Relaxed crystal structures

KCaRh4As4 (Cmmm), relaxed in r2SCAN:
{"group": "Cmmm", "cell": {"a": 5.665, "b": 12.266, "c": 5.671}, "sites": [["K", "2a", 0, 0, 0], ["Ca", "2c", 0.5, 0, 0.5], ["Rh", "8m", 0.25, 0.25, 0.2527], ["As", "4i", 0, 0.3609, 0], ["As", "4j", 0, 0.135, 0.5]]}

CaMg2Rh (Cmcm), relaxed in r2SCAN:
{"group": "Cmcm", "cell": {"a": 4.25, "b": 10.421, "c": 8.021}, "sites": [["Ca", "4c", 0, 0.4439, 0.25], ["Rh", "4c", 0, 0.7328, 0.25], ["Mg", "8f", 0, 0.1614, 0.0611]]}

Li2CaRh (Fm-3m), relaxed in r2SCAN:
{"group": "Fm-3m", "cell": {"a": 6.497}, "sites": [["Ca", "4b", 0.5, 0.5, 0.5], ["Rh", "4a", 0, 0, 0], ["Li", "8c", 0.25, 0.25, 0.25]]}

Na2CaRhSi (P4/nmm), relaxed in r2SCAN:
{"group": "P4/nmm", "origin": 2, "cell": {"a": 4.063, "c": 16.492}, "sites": [["Rh", "2a", 0.75, 0.25, 0], ["Si", "2c", 0.25, 0.25, 0.0767], ["Ca", "2c", 0.25, 0.25, 0.8542], ["Na", "2c", 0.25, 0.25, 0.2949], ["Na", "2c", 0.25, 0.25, 0.5704]]}

K2CaRhSi (P4/nmm), relaxed in r2SCAN:
{"group": "P4/nmm", "origin": 2, "cell": {"a": 4.091, "c": 23.346}, "sites": [["Rh", "2a", 0.75, 0.25, 0], ["Si", "2c", 0.25, 0.25, 0.0538], ["Ca", "2c", 0.25, 0.25, 0.8979], ["K", "2c", 0.25, 0.25, 0.2462], ["K", "2c", 0.25, 0.25, 0.5836]]}

Na5CaRh2Ge2 (P4mm), relaxed in r2SCAN:
{"group": "P4mm", "cell": {"a": 4.145, "c": 15.74}, "sites": [["Rh", "2c", 0.5, 0, 0], ["Ge", "1a", 0, 0, 0.085], ["Ge", "1b", 0.5, 0.5, 0.9157], ["Ca", "1b", 0.5, 0.5, 0.147], ["Na", "1a", 0, 0, 0.3028], ["Na", "1b", 0.5, 0.5, 0.4332], ["Na", "1a", 0, 0, 0.5729], ["Na", "1b", 0.5, 0.5, 0.7113], ["Na", "1a", 0, 0, 0.8519]]}

K9Ca3Rh4Si4 (P4/mmm), relaxed in r2SCAN:
{"group": "P4/mmm", "cell": {"a": 4.109, "c": 47.868}, "sites": [["Ca", "1a", 0, 0, 0], ["Si", "2h", 0.5, 0.5, 0.0263], ["Rh", "4i", 0, 0.5, 0.052], ["Si", "2g", 0, 0, 0.0777], ["Ca", "2h", 0.5, 0.5, 0.1013], ["K", "2g", 0, 0, 0.1721], ["K", "2h", 0.5, 0.5, 0.2547], ["K", "2g", 0, 0, 0.3365], ["K", "2h", 0.5, 0.5, 0.4182], ["K", "1b", 0, 0, 0.5]]}

K9Ca3Rh4Si4 (P4/nmm), relaxed in r2SCAN:
{"group": "P4/nmm", "origin": 2, "cell": {"a": 5.728, "c": 56.645}, "sites": [["Ca", "2c", 0.25, 0.25, -0.0001], ["Si", "4f", 0.75, 0.25, 0.0224], ["Rh", "8j", 0.0007, 0.0007, 0.0444], ["Si", "2c", 0.25, 0.25, 0.067], ["Si", "2c", 0.25, 0.25, 0.9339], ["Ca", "4f", 0.75, 0.25, 0.0867], ["K", "2c", 0.25, 0.25, 0.1405], ["K", "2c", 0.25, 0.25, 0.219], ["K", "2c", 0.25, 0.25, 0.3046], ["K", "2c", 0.25, 0.25, 0.3914], ["K", "2c", 0.25, 0.25, 0.4783], ["K", "2c", 0.25, 0.25, 0.5652], ["K", "2c", 0.25, 0.25, 0.6522], ["K", "2c", 0.25, 0.25, 0.7396], ["K", "2c", 0.25, 0.25, 0.8317]]}

K9Ca3Rh4Si4 (Fmmm), relaxed in r2SCAN:
{"group": "Fmmm", "cell": {"a": 8.069, "b": 16.184, "c": 116.014}, "sites": [["Ca", "4a", 0, 0, 0], ["Ca", "4b", 0, 0, 0.5], ["Ca", "8h", 0, 0.25, 0], ["Si", "32p", 0.2497, 0.125, 0.0109], ["Rh", "16n", 0.2498, 0, 0.0217], ["Rh", "16j", 0.25, 0.25, 0.0217], ["Rh", "16m", 0, 0.125, 0.0218], ["Rh", "16m", 0, 0.3751, 0.0217], ["Si", "8i", 0, 0, 0.0327], ["Si", "8i", 0, 0, 0.4675], ["Si", "16m", 0, 0.2504, 0.0326], ["Ca", "32p", 0.2484, 0.1251, 0.0425], ["K", "8i", 0, 0, 0.0724], ["K", "16m", 0, 0.3162, 0.0736], ["K", "8i", 0, 0, 0.3953], ["K", "16m", 0, 0.1637, 0.1063], ["K", "8i", 0, 0, 0.1382], ["K", "16m", 0, 0.3354, 0.1375], ["K", "8i", 0, 0, 0.3302], ["K", "16m", 0, 0.1679, 0.1697], ["K", "8i", 0, 0, 0.2018], ["K", "16m", 0, 0.3332, 0.2019], ["K", "8i", 0, 0, 0.2661], ["K", "16m", 0, 0.1665, 0.234]]}
